Relaxed structures: P-4m2 AlInP2(112) [zincblende (110)] on Fm-3m MnS(100)

3 cells of AlInP2(112) on 5 of MnS(100), with [11-1] along [01-3]; the film is strained by +1.3% and −4.0% in the plane and +1.6% along its normal. The learned potential PET-MAD placed the film on the substrate, for up to three pairs of terminations. DFT then relaxed up to 6 Å on each side of the interface, with the rest of the substrate held and the rest of the film rigid, and the same atoms of each slab alone.

The interface (27 Al, 27 In, 70 Mn, 54 P and 70 S atoms), relaxed in r2SCAN+rVV10:
248
Lattice="3.646 7.261 0 -14.5841 7.261 0 0 0 50.4" pbc="T T F"
S -1.824 1.75 7.558
S -9.116 5.382 7.558
S -5.47 5.382 7.558
S -1.824 5.382 7.558
S 1.822 5.382 7.558
S -12.762 9.01 7.558
S -9.116 9.01 7.558
S -5.47 9.01 7.558
S -1.824 9.01 7.558
S -9.116 12.643 7.558
Mn -3.648 3.568 7.746
Mn -0.002 3.568 7.746
Mn -10.94 7.199 7.743
Mn -7.294 7.199 7.743
Mn -3.648 7.199 7.743
Mn -0.002 7.199 7.743
Mn -10.941 10.829 7.746
Mn -7.295 10.829 7.746
Mn -3.648 10.829 7.746
Mn -10.94 14.46 7.743
Mn -1.824 1.754 10.178
Mn -9.116 5.384 10.177
Mn -5.47 5.384 10.177
Mn -1.824 5.384 10.177
Mn 1.822 5.384 10.177
Mn -12.762 9.015 10.178
Mn -9.116 9.015 10.178
Mn -5.47 9.015 10.178
Mn -1.824 9.015 10.178
Mn -9.116 12.645 10.177
S -3.647 3.567 10.262
S -0.001 3.567 10.262
S -10.938 7.198 10.26
S -7.292 7.198 10.26
S -3.646 7.198 10.26
S 0 7.198 10.26
S -10.939 10.828 10.262
S -7.292 10.828 10.262
S -3.647 10.828 10.262
S -10.938 14.459 10.26
S -1.823 1.753 12.834
Mn -3.646 3.568 12.834
Mn 0 3.568 12.834
S -9.115 5.383 12.834
S -5.469 5.383 12.834
S -1.823 5.383 12.834
S 1.823 5.383 12.834
Mn -10.938 7.199 12.834
Mn -7.292 7.199 12.834
Mn -3.646 7.199 12.834
Mn 0 7.199 12.834
S -12.761 9.014 12.834
S -9.115 9.014 12.834
S -5.469 9.014 12.834
S -1.823 9.014 12.834
Mn -10.938 10.829 12.834
Mn -7.292 10.829 12.834
Mn -3.646 10.829 12.834
S -9.115 12.644 12.834
Mn -10.938 14.46 12.834
Mn -1.823 1.768 15.407
S -3.646 3.584 15.407
S 0 3.584 15.407
Mn -9.115 5.399 15.407
Mn -5.469 5.399 15.407
Mn -1.823 5.399 15.407
Mn 1.823 5.399 15.407
S -10.938 7.214 15.407
S -7.292 7.214 15.407
S -3.646 7.214 15.407
S 0 7.214 15.407
Mn -12.761 9.03 15.407
Mn -9.115 9.03 15.407
Mn -5.469 9.03 15.407
Mn -1.823 9.03 15.407
S -10.938 10.845 15.407
S -7.292 10.845 15.407
S -3.646 10.845 15.407
Mn -9.115 12.66 15.407
S -10.938 14.475 15.407
S -1.823 1.784 17.979
Mn -3.646 3.599 17.979
Mn 0 3.599 17.979
S -9.115 5.415 17.979
S -5.469 5.415 17.979
S -1.823 5.415 17.979
S 1.823 5.415 17.979
Mn -10.938 7.23 17.979
Mn -7.292 7.23 17.979
Mn -3.646 7.23 17.979
Mn 0 7.23 17.979
S -12.761 9.045 17.979
S -9.115 9.045 17.979
S -5.469 9.045 17.979
S -1.823 9.045 17.979
Mn -10.938 10.86 17.979
Mn -7.292 10.86 17.979
Mn -3.646 10.86 17.979
S -9.115 12.676 17.979
Mn -10.938 14.491 17.979
Mn -1.812 1.796 20.422
S -10.93 7.211 20.496
S -3.669 7.23 20.538
Mn -5.499 9.018 20.537
S -3.666 10.832 20.511
S -10.941 10.856 20.521
S -3.58 3.603 20.642
S -0.028 3.564 20.6
Mn -9.107 5.403 20.57
Mn -1.8 5.417 20.588
S -7.272 7.247 20.626
S 3.579 7.223 20.644
S 0.07 7.265 20.57
Mn -12.798 8.977 20.552
Mn -1.782 9.073 20.567
S -7.274 10.818 20.621
Mn -5.478 5.392 20.681
Mn 1.835 5.396 20.675
Mn -9.084 9.046 20.66
Mn -9.128 12.659 20.666
Mn -10.929 7.267 22.949
Mn -7.275 3.639 22.963
Mn -3.574 7.253 23.014
S -12.804 8.959 23.016
S -1.819 9.119 23.016
Mn -10.976 10.888 22.965
S -9.12 5.407 23.057
S -1.704 5.513 23.117
Mn 0.004 7.396 23.057
Mn 0.034 3.552 23.156
S 1.786 5.373 23.223
S -5.529 5.45 23.209
S -9.189 9.12 23.238
S -9.073 12.658 23.225
Mn -7.412 7.255 23.303
Mn -3.668 3.814 23.398
Mn -7.239 10.921 23.379
S -5.348 8.977 23.519
Mn -10.938 14.384 23.522
S -1.887 1.851 24.008
P -3.115 4.598 26.01
P -7.772 7.153 25.964
P -12.762 9.739 26.03
P -6.231 11.138 26.136
P -10.919 13.654 26.143
Al -2.732 2.283 26.223
P -1.257 8.6 26.18
In -5.747 8.665 26.265
In -1.182 6.122 26.43
In -10.774 11.173 26.531
Al -7.85 4.937 26.626
Al -12.632 7.535 26.746
In -8.923 7.913 28.125
P -1.438 1.776 28.159
P -6.368 4.068 28.198
In -4.2 5.366 28.16
P -11.113 6.626 28.234
Al 2.513 6.721 28.226
Al -2.282 8.98 28.246
In 0.742 3.067 28.26
P 0.427 5.564 28.329
P -4.401 7.908 28.292
Al -7.184 11.522 28.254
P -9.267 10.41 28.372
P -1.134 8.399 30.241
P -6.01 10.817 30.208
P -10.878 13.259 30.182
In -2.623 2.452 30.296
In -7.498 4.868 30.33
Al -0.816 6.058 30.307
In -12.357 7.301 30.345
P -7.764 7.383 30.348
Al -5.645 8.461 30.268
Al -10.532 10.916 30.33
P -2.93 4.957 30.354
P -12.617 9.801 30.409
P 0.374 5.39 32.249
P -4.488 7.81 32.249
P -9.349 10.23 32.249
Al 0.722 3.047 32.338
Al -4.139 5.468 32.338
In 2.546 6.669 32.344
Al -9 7.888 32.338
In -2.315 9.089 32.344
In -7.177 11.51 32.344
P -1.361 1.917 32.432
P -6.222 4.337 32.432
P -11.084 6.757 32.432
P -2.963 4.795 34.286
P -7.825 7.215 34.286
P -12.686 9.636 34.286
Al -2.615 2.452 34.375
Al -7.476 4.873 34.375
In -0.791 6.074 34.381
Al -12.338 7.293 34.375
In -5.652 8.494 34.381
In -10.514 10.915 34.381
P -1.052 8.583 34.469
P -5.914 11.003 34.469
P -10.775 13.423 34.469
P -1.439 1.78 36.323
P -6.301 4.2 36.323
P -11.162 6.62 36.323
In 0.733 3.059 36.418
In -4.128 5.479 36.418
Al 2.556 6.698 36.412
In -8.989 7.899 36.418
Al -2.306 9.118 36.412
Al -7.167 11.539 36.412
P 0.472 5.567 36.506
P -4.389 7.988 36.506
P -9.251 10.408 36.506
In -2.638 2.465 38.415
In -7.499 4.885 38.415
Al -0.793 6.106 38.429
In -12.36 7.305 38.415
Al -5.655 8.526 38.429
P -1.17 8.452 38.387
Al -10.516 10.946 38.429
P -6.031 10.872 38.387
P -10.893 13.292 38.387
P -2.885 4.975 38.564
P -7.747 7.395 38.564
P -12.608 9.815 38.564
P 0.404 5.421 40.369
P -4.457 7.841 40.369
P -9.319 10.261 40.369
P -1.363 1.96 40.547
Al 0.726 3.079 40.549
P -6.225 4.38 40.547
Al -4.136 5.499 40.549
P -11.086 6.801 40.547
Al -8.997 7.919 40.549
In 2.57 6.715 40.588
In -2.292 9.135 40.588
In -7.153 11.556 40.588
Al -2.958 2.688 42.087
Al -7.819 5.108 42.087
In -1.138 6.255 42.146
Al -12.681 7.528 42.087
In -5.999 8.676 42.146
In -10.86 11.096 42.146
P -3.199 4.93 42.65
P -8.06 7.35 42.65
P -12.922 9.771 42.65
P -1.113 8.668 42.817
P -5.974 11.088 42.817
P -10.836 13.508 42.817

The strained slab of P-4m2 AlInP2(112) [zincblende (110)] alone (27 Al, 27 In and 54 P atoms), relaxed in r2SCAN+rVV10:
108
Lattice="3.646 7.261 0 -14.5841 7.261 0 0 0 30.24" pbc="T T F"
P -3.054 4.78 6.666
P -7.915 7.2 6.666
P -12.777 9.621 6.667
P -1.308 8.707 6.832
P -6.169 11.127 6.832
P -11.031 13.547 6.832
In -1.134 6.254 7.317
In -5.995 8.674 7.317
In -10.857 11.095 7.317
Al -3.004 2.579 7.413
Al -7.865 4.999 7.412
Al -12.727 7.419 7.413
P -1.457 1.748 8.948
In 0.728 3.026 8.892
P -6.319 4.168 8.947
In -4.133 5.446 8.892
P -11.18 6.589 8.947
Al 2.544 6.664 8.943
In -8.995 7.866 8.892
Al -2.318 9.084 8.943
Al -7.179 11.504 8.943
P 0.457 5.535 9.116
P -4.404 7.955 9.116
P -9.266 10.376 9.116
P -1.159 8.413 10.939
P -6.02 10.834 10.939
P -10.881 13.254 10.939
In -2.638 2.454 11.081
In -7.499 4.874 11.081
P -2.92 4.962 11.101
Al -0.812 6.064 11.063
In -12.361 7.295 11.081
P -7.781 7.382 11.101
Al -5.673 8.484 11.063
P -12.642 9.802 11.101
Al -10.535 10.905 11.063
P 0.376 5.388 12.993
P -4.486 7.808 12.993
P -9.347 10.229 12.993
Al 0.724 3.046 13.082
Al -4.137 5.466 13.082
In 2.548 6.667 13.088
Al -8.998 7.886 13.082
In -2.313 9.088 13.088
In -7.175 11.508 13.088
P -1.359 1.915 13.176
P -6.22 4.335 13.176
P -11.082 6.756 13.176
P -2.961 4.793 15.029
P -7.823 7.214 15.029
P -12.684 9.634 15.029
Al -2.613 2.451 15.119
Al -7.474 4.871 15.119
In -0.789 6.072 15.125
Al -12.335 7.291 15.119
In -5.65 8.493 15.125
In -10.512 10.913 15.125
P -1.05 8.581 15.213
P -5.912 11.001 15.213
P -10.773 13.422 15.213
P -1.437 1.778 17.066
P -6.298 4.198 17.066
P -11.16 6.619 17.066
In 0.735 3.057 17.161
In -4.126 5.478 17.161
P 0.474 5.566 17.25
Al 2.558 6.696 17.155
In -8.987 7.898 17.161
P -4.387 7.986 17.25
Al -2.304 9.117 17.155
P -9.249 10.406 17.25
Al -7.165 11.537 17.155
P -1.168 8.45 19.13
P -6.029 10.87 19.13
P -10.891 13.291 19.13
In -2.636 2.463 19.159
In -7.497 4.883 19.159
Al -0.791 6.104 19.172
In -12.358 7.304 19.159
Al -5.653 8.524 19.172
Al -10.514 10.945 19.172
P -2.883 4.973 19.307
P -7.745 7.393 19.307
P -12.606 9.814 19.307
P 0.406 5.419 21.113
P -4.455 7.839 21.113
P -9.317 10.26 21.113
P -1.361 1.958 21.291
Al 0.728 3.077 21.293
P -6.223 4.379 21.291
Al -4.133 5.497 21.293
In 2.572 6.713 21.332
P -11.084 6.799 21.291
Al -8.995 7.918 21.293
In -2.29 9.134 21.332
In -7.151 11.554 21.332
Al -2.956 2.686 22.83
Al -7.817 5.106 22.83
Al -12.679 7.527 22.83
In -1.136 6.254 22.889
In -5.997 8.674 22.889
In -10.858 11.094 22.889
P -3.197 4.928 23.393
P -8.058 7.349 23.393
P -12.92 9.769 23.393
P -1.111 8.666 23.561
P -5.972 11.086 23.561
P -10.834 13.507 23.561
